Relaxed point defects in Zr7N8 (P-1)

Each is one defect in a periodic cell, named by the atoms that it adds and removes. Nearby atoms may have rearranged, and its site needn't be the most stable one. Unless it was free, the lattice is the bulk crystal's, which may come from another functional.

One interstitial He atom (HeN8Zr7), relaxed in r2SCAN with the lattice free:
16
Lattice="5.5863 -0.0026 -0.004 -0.9478 5.5297 0.0017 3.6983 -0.3232 6.1929" pbc="T T T"
N 0.961 2.127 0.326
Zr 1.994 4.171 0.746
N 3.709 0.736 0.973
Zr 4.705 2.739 1.515
N 5.715 4.739 1.798
Zr 1.861 1.252 2.255
N 2.781 3.26 2.624
He 4.697 -0.096 3.021
N 5.656 2.076 3.414
Zr 6.574 4.083 3.783
N 2.722 0.595 4.239
Zr 3.731 2.595 4.523
N 4.726 4.598 5.065
Zr 6.443 1.165 5.292
N 7.476 3.208 5.712
Zr 3.749 -0.258 6.116

One Zr vacancy (N40Zr34), relaxed in r2SCAN:
74
Lattice="4.639 -5.8348 6.1709 7.4573 0.3178 -6.1755 0.867 4.8729 12.3484" pbc="T T T"
N 4.522 0.854 -1.852
N 7.494 -0.666 -1.045
Zr 8.274 1.41 -0.83
N 10.239 -2.082 -0.377
Zr 5.565 -0.002 0.011
N 7.397 -3.457 0.396
N 6.482 2.049 0.4
Zr 2.838 -1.414 0.799
Zr 8.458 -1.421 0.842
N 3.634 0.668 1.047
N 10.013 -4.775 1.122
N 9.24 0.674 1.077
Zr 11.154 -2.918 1.562
Zr 5.565 -2.837 1.603
N 6.568 -0.843 1.882
N 1.14 -0.898 2
Zr 1.737 1.149 2.261
Zr 7.413 1.183 2.339
Zr 8.285 -4.321 2.354
N 3.691 -2.338 2.695
N 9.236 -2.316 2.708
N 8.325 3.23 2.693
N 6.489 -3.54 3.495
N 5.599 2.028 3.479
Zr 1.911 -1.517 3.875
Zr 7.428 -1.514 3.862
N 2.669 0.52 4.304
N 8.254 0.533 4.294
Zr 4.605 -3.043 4.625
Zr 10.177 -2.991 4.581
Zr 3.689 2.527 4.582
N 5.608 -1.008 5.113
Zr 6.362 1.069 5.339
Zr 7.212 -4.542 5.352
N 8.351 -2.379 5.785
N 7.393 3.082 5.754
Zr 9.262 -0.286 6.12
Zr 3.701 -0.358 6.224
N 5.57 -3.726 6.59
N 4.612 1.735 6.559
Zr 6.601 -1.713 7.004
Zr 5.751 3.898 6.991
N 7.355 0.364 7.23
Zr 8.358 2.399 7.719
Zr 9.275 -3.171 7.761
Zr 2.786 2.347 7.762
N 4.709 -1.177 8.049
N 10.295 -1.164 8.04
Zr 5.535 0.87 8.482
Zr 11.053 0.873 8.469
N 6.474 2.896 8.849
N 7.364 -2.672 8.865
N 3.727 1.672 9.636
N 9.272 1.694 9.648
N 4.638 -3.874 9.651
Zr 5.55 -1.827 10.005
Zr 4.678 3.677 9.99
Zr 11.226 -1.793 10.083
N 11.823 0.254 10.344
N 6.395 0.199 10.462
Zr 7.398 2.193 10.741
Zr 1.809 2.274 10.782
N 2.951 4.131 11.222
N 3.724 -1.318 11.267
N 9.329 -1.312 11.297
Zr 4.505 0.776 11.502
Zr 10.126 0.77 11.545
N 6.481 -2.693 11.943
N 5.566 2.813 11.948
Zr 7.398 -0.642 12.333
N 2.725 1.438 12.721
Zr 4.69 -2.054 13.174
N 5.469 0.022 13.389
N 8.442 -1.499 14.196

One N vacancy (N39Zr35), relaxed in r2SCAN:
74
Lattice="4.639 -5.8348 6.1709 7.4573 0.3178 -6.1755 0.867 4.8729 12.3484" pbc="T T T"
N 4.569 0.832 -1.877
N 7.496 -0.666 -1.063
Zr 8.266 1.424 -0.828
Zr 5.57 -0.016 0.023
N 7.428 -3.46 0.392
N 6.491 2.043 0.402
Zr 2.873 -1.425 0.831
Zr 8.464 -1.42 0.825
N 10.175 -4.853 1.054
N 3.66 0.672 1.072
N 9.231 0.663 1.058
Zr 5.59 -2.86 1.591
N 0.996 -0.832 1.886
N 6.595 -0.848 1.884
Zr 8.321 -4.336 2.312
Zr 1.848 1.162 2.313
Zr 7.393 1.184 2.322
N 3.679 -2.302 2.698
N 9.267 -2.319 2.69
N 8.314 3.209 2.686
N 6.535 -3.529 3.474
N 5.598 1.98 3.473
Zr 1.874 -1.501 3.849
Zr 7.465 -1.505 3.851
N 2.683 0.518 4.295
N 8.264 0.518 4.305
Zr 10.158 -3.106 4.558
Zr 4.615 -2.989 4.571
Zr 3.688 2.518 4.599
N 5.605 -0.987 5.097
Zr 7.321 -4.412 5.347
Zr 6.374 1.091 5.339
N 2.782 -2.378 5.77
N 8.377 -2.374 5.756
N 7.413 3.146 5.772
Zr 4.643 -5.826 6.167
Zr 3.697 -0.322 6.174
Zr 9.18 -0.295 6.242
N 5.538 -3.79 6.569
N 4.613 1.73 6.574
N 10.173 1.74 6.568
Zr 6.568 -1.763 6.959
Zr 5.633 3.774 7
N 7.356 0.349 7.245
Zr 3.715 -3.158 7.767
Zr 9.292 -3.16 7.752
Zr 2.766 2.341 7.761
Zr 8.346 2.359 7.771
N 10.271 -1.169 8.04
N 4.704 -1.169 8.062
Zr 5.519 0.855 8.493
Zr 11.09 0.853 8.484
N 7.389 -2.621 8.871
N 6.421 2.897 8.875
N 9.28 1.664 9.649
N 4.645 -3.813 9.666
N 3.708 1.657 9.66
Zr 5.694 -1.852 9.941
Zr 11.142 -1.823 10.009
Zr 4.616 3.7 10.019
N 6.356 0.191 10.465
N 11.951 0.201 10.466
Zr 1.796 2.205 10.757
Zr 7.376 2.221 10.753
N 9.305 -1.311 11.279
N 2.769 4.205 11.282
Zr 10.067 0.762 11.512
Zr 4.547 0.883 11.54
N 6.485 -2.7 11.944
N 5.529 2.813 11.952
Zr 7.379 -0.647 12.345
Zr 4.719 -2.061 13.195
N 5.472 0.016 13.417
N 8.396 -1.487 14.212
